Relaxed structures: P63/mmc Zr(10-11) on I4/mcm Ta2Si(101)

4 cells of Zr(10-11) on 3 of Ta2Si(101), with [11-2-3] along [010]; the film is strained by +1.8% and −4.8% in the plane and +1.4% along its normal. The learned potential PET-MAD placed the film on the substrate, for up to three pairs of terminations. DFT then relaxed up to 6 Å on each side of the interface, with the rest of the substrate held and the rest of the film rigid, and the same atoms of each slab alone.

The interface (Si18Ta36Zr40), relaxed in r2SCAN+rVV10:
94
Lattice="-3.7641 4.8667 0 -7.5562 -9.7333 0 0 0 35.84" pbc="T T F"
Si -10.799 -4.429 6.839
Si -5.771 -4.429 6.839
Si -4.507 0.438 6.839
Ta -8.345 -5.163 6.919
Ta -7.081 -0.296 6.919
Ta -2.052 -0.296 6.919
Ta -5.663 -7.062 7.478
Ta -4.399 -2.195 7.478
Ta -3.135 2.671 7.478
Ta -8.245 -7.634 8.621
Ta -6.981 -2.767 8.621
Ta -5.717 2.1 8.621
Si -6.89 -5.366 8.999
Si -5.626 -0.499 8.999
Si -0.598 -0.499 8.999
Ta -9.433 -4.687 9.31
Ta -4.405 -4.687 9.31
Ta -3.141 0.18 9.31
Ta -5.665 -7.056 10.556
Ta -4.401 -2.189 10.556
Ta -3.137 2.678 10.556
Si -8.172 -6.34 10.909
Si -6.908 -1.473 10.909
Si -1.88 -1.473 10.909
Ta -8.117 -8.95 11.279
Ta -6.853 -4.083 11.279
Ta -5.589 0.783 11.279
Ta -9.417 -4.689 12.527
Ta -3.135 0.159 12.529
Ta -4.391 -4.707 12.552
Si -9.428 -7.294 12.85
Si -8.14 -2.441 12.89
Si -3.126 -2.445 12.893
Ta -6.902 -6.617 13.202
Ta -5.637 -1.753 13.21
Ta -4.384 3.111 13.193
Ta -0.613 0.782 14.425
Ta -6.889 -4.106 14.527
Ta -5.638 0.763 14.523
Si -9.434 -3.38 14.818
Si -4.406 -3.393 14.836
Si -3.152 1.473 14.774
Ta -9.347 -6.002 15.127
Ta -8.081 -1.138 15.189
Ta -3.078 -1.126 15.192
Ta -4.392 3.115 16.427
Ta -6.945 -6.644 16.506
Ta -5.64 -1.802 16.555
Si -10.677 -4.389 16.738
Si -5.581 -4.469 16.945
Si -4.344 0.448 16.937
Ta -1.851 1.294 16.904
Ta -8.112 -3.755 17
Ta -3.071 -3.637 17.006
Zr -9.369 -5.935 18.526
Zr -8.038 -1.53 18.544
Zr -2.764 -1.071 18.661
Zr -7.867 -8.596 19.196
Zr -3.87 2.035 19.171
Zr -4.916 -3.19 19.315
Zr -5.753 -0.179 19.344
Zr -6.878 -5.344 19.433
Zr -9.679 -3.197 21.386
Zr -4.298 -5.421 21.516
Zr -6.066 1.851 21.512
Zr -4.122 4.121 21.567
Zr -8.526 -6.199 21.755
Zr -6.712 -3.411 21.825
Zr -2.861 1.177 21.84
Zr -4.765 -1.126 21.939
Zr -8.057 -8.344 23.975
Zr -6.168 -5.91 23.975
Zr -4.279 -3.477 23.975
Zr -2.39 -1.044 23.975
Zr -8.66 -3.977 24.292
Zr -6.771 -1.543 24.292
Zr -4.882 0.89 24.292
Zr -2.993 3.323 24.292
Zr -8.208 -6.275 26.464
Zr -6.319 -3.842 26.464
Zr -4.43 -1.409 26.464
Zr -2.541 1.025 26.464
Zr -10.688 -4.35 26.821
Zr -8.799 -1.917 26.821
Zr -6.91 0.516 26.821
Zr -5.021 2.95 26.821
Zr -8.313 -4.242 28.866
Zr -6.424 -1.809 28.866
Zr -4.535 0.625 28.866
Zr -2.646 3.058 28.866
Zr -7.083 -7.14 29.102
Zr -5.193 -4.706 29.102
Zr -3.304 -2.273 29.102
Zr -1.415 0.16 29.102

The strained slab of P63/mmc Zr(10-11) alone (Zr40), relaxed in r2SCAN+rVV10:
40
Lattice="-3.7641 4.8667 0 -7.5562 -9.7333 0 0 0 23.04" pbc="T T F"
Zr -9.641 -5.128 6.556
Zr -7.753 -2.693 6.556
Zr -5.865 -0.267 6.558
Zr -3.973 2.167 6.556
Zr -8.358 -8.03 6.841
Zr -6.471 -5.584 6.825
Zr -4.577 -3.168 6.837
Zr -2.688 -0.717 6.827
Zr -9.713 -3.118 8.886
Zr -7.828 -0.68 8.887
Zr -5.933 1.746 8.884
Zr -4.047 4.181 8.885
Zr -8.404 -6.035 9.198
Zr -6.519 -3.603 9.2
Zr -4.623 -1.172 9.194
Zr -2.738 1.261 9.204
Zr -7.971 -8.33 11.408
Zr -6.082 -5.897 11.408
Zr -4.193 -3.464 11.408
Zr -2.304 -1.03 11.408
Zr -8.574 -3.964 11.725
Zr -6.685 -1.53 11.725
Zr -4.796 0.903 11.725
Zr -2.907 3.336 11.725
Zr -8.122 -6.262 13.897
Zr -6.233 -3.829 13.897
Zr -4.344 -1.395 13.897
Zr -2.455 1.038 13.897
Zr -10.602 -4.337 14.254
Zr -8.713 -1.904 14.254
Zr -6.824 0.53 14.254
Zr -4.935 2.963 14.254
Zr -8.227 -4.229 16.298
Zr -6.338 -1.795 16.298
Zr -4.449 0.638 16.298
Zr -2.56 3.071 16.298
Zr -6.997 -7.126 16.534
Zr -5.107 -4.693 16.534
Zr -3.218 -2.26 16.534
Zr -1.329 0.174 16.534
